Relaxed structures: Pd(001) on GeO2(0001) (quartz structure)

The metal film is strained to fit the substrate, and the learned potential PET-MAD placed it. DFT then relaxed the substrate's upper half and the film's two nearest planes, with the rest of the film rigid.

The substrate's slab alone (45 Ge and 90 O atoms), relaxed in r2SCAN+rVV10:
135
Lattice="-7.3856 4.2641 0 -2.4619 -12.7923 0 0 0 34.1808" pbc="T T F"
O -6.959 -7.739 5.5
O -2.035 -7.739 5.5
O -4.497 -3.475 5.5
O -6.959 0.789 5.5
O -2.035 0.789 5.5
O -9.351 -6.284 5.597
O -4.427 -6.284 5.597
O -6.889 -2.02 5.597
O -1.965 -2.02 5.597
O -4.427 2.245 5.597
O -4.455 -9.093 5.665
O -6.916 -4.829 5.665
O -1.993 -4.829 5.665
O -4.455 -0.565 5.665
O -6.916 3.699 5.665
Ge -6.109 -9.1 6.151
Ge -8.541 -7.676 6.218
Ge -3.617 -7.676 6.218
Ge -8.571 -4.836 6.151
Ge -3.647 -4.836 6.151
Ge -6.079 -3.411 6.218
Ge -1.155 -3.411 6.218
Ge -6.109 -0.572 6.151
Ge -1.185 -0.572 6.151
Ge -3.617 0.853 6.218
O -6.127 -9.071 7.902
O -8.588 -4.806 7.902
O -3.665 -4.806 7.902
O -6.127 -0.542 7.902
O -1.203 -0.542 7.902
O -8.482 -7.591 7.98
O -3.558 -7.591 7.98
O -6.02 -3.327 7.98
O -1.096 -3.327 7.98
O -3.558 0.937 7.98
Ge -7.49 -8.69 8.916
Ge -2.567 -8.69 8.916
Ge -5.029 -4.426 8.916
Ge -7.49 -0.162 8.916
Ge -2.567 -0.162 8.916
O -3.612 -10.022 9.336
O -6.074 -5.758 9.336
O -1.15 -5.758 9.336
O -3.612 -1.494 9.336
O -6.074 2.77 9.336
O -6.797 -8.183 10.434
O -1.874 -8.183 10.434
O -4.335 -3.919 10.434
O -6.797 0.345 10.434
O -1.874 0.345 10.434
Ge -3.568 -10.935 10.822
Ge -6.03 -6.671 10.822
Ge -8.492 -2.407 10.822
Ge -3.568 -2.407 10.822
Ge -6.03 1.858 10.822
O -9.293 -6.887 11.302
O -4.37 -6.887 11.302
O -6.831 -2.623 11.302
O -1.908 -2.623 11.302
O -4.369 1.641 11.302
O -4.37 -10.2 12.193
O -6.832 -5.936 12.193
O -1.908 -5.936 12.193
O -4.37 -1.672 12.193
O -6.832 2.592 12.193
Ge -6.024 -10.434 12.684
Ge -8.486 -6.17 12.684
Ge -3.562 -6.17 12.684
Ge -6.024 -1.906 12.684
Ge -1.101 -1.906 12.684
O -6.576 -8.871 13.228
O -9.038 -4.607 13.228
O -4.114 -4.607 13.228
O -6.577 -0.343 13.228
O -1.653 -0.343 13.228
O -8.694 -7.241 14.056
O -3.771 -7.241 14.056
O -6.233 -2.977 14.056
O -1.309 -2.977 14.056
O -3.771 1.288 14.056
Ge -7.667 -8.551 14.562
Ge -2.743 -8.551 14.562
Ge -5.205 -4.287 14.562
Ge -7.667 -0.023 14.562
Ge -2.743 -0.023 14.562
O -3.662 -9.981 14.946
O -6.124 -5.717 14.946
O -1.2 -5.717 14.946
O -3.662 -1.453 14.946
O -6.124 2.812 14.946
O -6.885 -8.122 16.061
O -1.961 -8.122 16.061
O -4.423 -3.858 16.061
O -6.885 0.406 16.061
O -1.961 0.406 16.061
Ge -3.774 -10.818 16.47
Ge -6.236 -6.554 16.47
Ge -1.312 -6.554 16.47
Ge -3.774 -2.29 16.47
Ge -6.236 1.974 16.47
O -2.331 -11.132 17.41
O -4.793 -6.868 17.41
O -7.255 -2.604 17.41
O -2.331 -2.604 17.41
O -4.793 1.66 17.41
O -4.785 -9.825 17.482
O -7.247 -5.561 17.482
O -2.323 -5.561 17.482
O -4.785 -1.297 17.482
O -7.247 2.967 17.482
Ge -2.377 -11.231 19.169
Ge -4.826 -9.837 19.231
Ge -4.839 -6.967 19.169
Ge -7.288 -5.572 19.231
Ge -2.364 -5.572 19.231
Ge -7.301 -2.703 19.169
Ge -2.377 -2.703 19.169
Ge -4.826 -1.308 19.231
Ge -4.839 1.561 19.169
Ge -7.288 2.956 19.231
O -5.647 -8.402 19.721
O -8.109 -4.138 19.721
O -3.186 -4.138 19.721
O -5.647 0.127 19.721
O -0.724 0.127 19.721
O -8.151 -6.972 19.785
O -3.227 -6.972 19.785
O -5.689 -2.708 19.785
O -0.765 -2.708 19.785
O -3.227 1.556 19.785
O -3.225 -9.896 19.889
O -5.687 -5.632 19.889
O -8.149 -1.368 19.889
O -3.225 -1.368 19.889
O -5.687 2.896 19.889

The strained film alone (60 Pd atoms), relaxed in r2SCAN+rVV10:
60
Lattice="-7.3856 4.2641 0 -2.4619 -12.7923 0 0 0 34.1808" pbc="T T F"
Pd -3.55 -10.139 21.906
Pd -6.176 -9.571 21.906
Pd -8.802 -9.002 21.906
Pd -3.057 -7.581 21.906
Pd -5.683 -7.012 21.906
Pd -8.309 -6.444 21.906
Pd -2.565 -5.022 21.906
Pd -5.191 -4.454 21.906
Pd -7.817 -3.885 21.906
Pd -2.072 -2.464 21.906
Pd -4.698 -1.895 21.906
Pd -7.324 -1.327 21.906
Pd -1.58 0.094 21.906
Pd -4.206 0.663 21.906
Pd -6.832 1.232 21.906
Pd -2.484 -11.703 23.957
Pd -5.11 -11.134 23.957
Pd -1.992 -9.145 23.957
Pd -4.618 -8.576 23.957
Pd -7.244 -8.007 23.957
Pd -1.5 -6.586 23.957
Pd -4.126 -6.018 23.957
Pd -6.752 -5.449 23.957
Pd -1.007 -4.028 23.957
Pd -3.633 -3.459 23.957
Pd -6.259 -2.891 23.957
Pd -0.515 -1.469 23.957
Pd -3.141 -0.901 23.957
Pd -5.767 -0.332 23.957
Pd -5.274 2.226 23.957
Pd -3.551 -10.139 26.036
Pd -6.178 -9.571 26.036
Pd -8.803 -9.002 26.036
Pd -3.059 -7.581 26.036
Pd -5.685 -7.012 26.036
Pd -8.311 -6.444 26.036
Pd -2.567 -5.022 26.036
Pd -5.193 -4.454 26.036
Pd -7.819 -3.885 26.036
Pd -2.074 -2.464 26.036
Pd -4.7 -1.895 26.036
Pd -7.326 -1.327 26.036
Pd -1.582 0.094 26.036
Pd -4.208 0.663 26.036
Pd -6.834 1.232 26.036
Pd -2.485 -11.703 27.982
Pd -5.111 -11.134 27.982
Pd -1.992 -9.145 27.982
Pd -4.618 -8.576 27.982
Pd -7.244 -8.007 27.982
Pd -1.5 -6.586 27.982
Pd -4.126 -6.018 27.982
Pd -6.752 -5.449 27.982
Pd -1.008 -4.028 27.982
Pd -3.634 -3.459 27.982
Pd -6.26 -2.89 27.982
Pd -0.515 -1.469 27.982
Pd -3.141 -0.901 27.982
Pd -5.767 -0.332 27.982
Pd -5.275 2.226 27.982
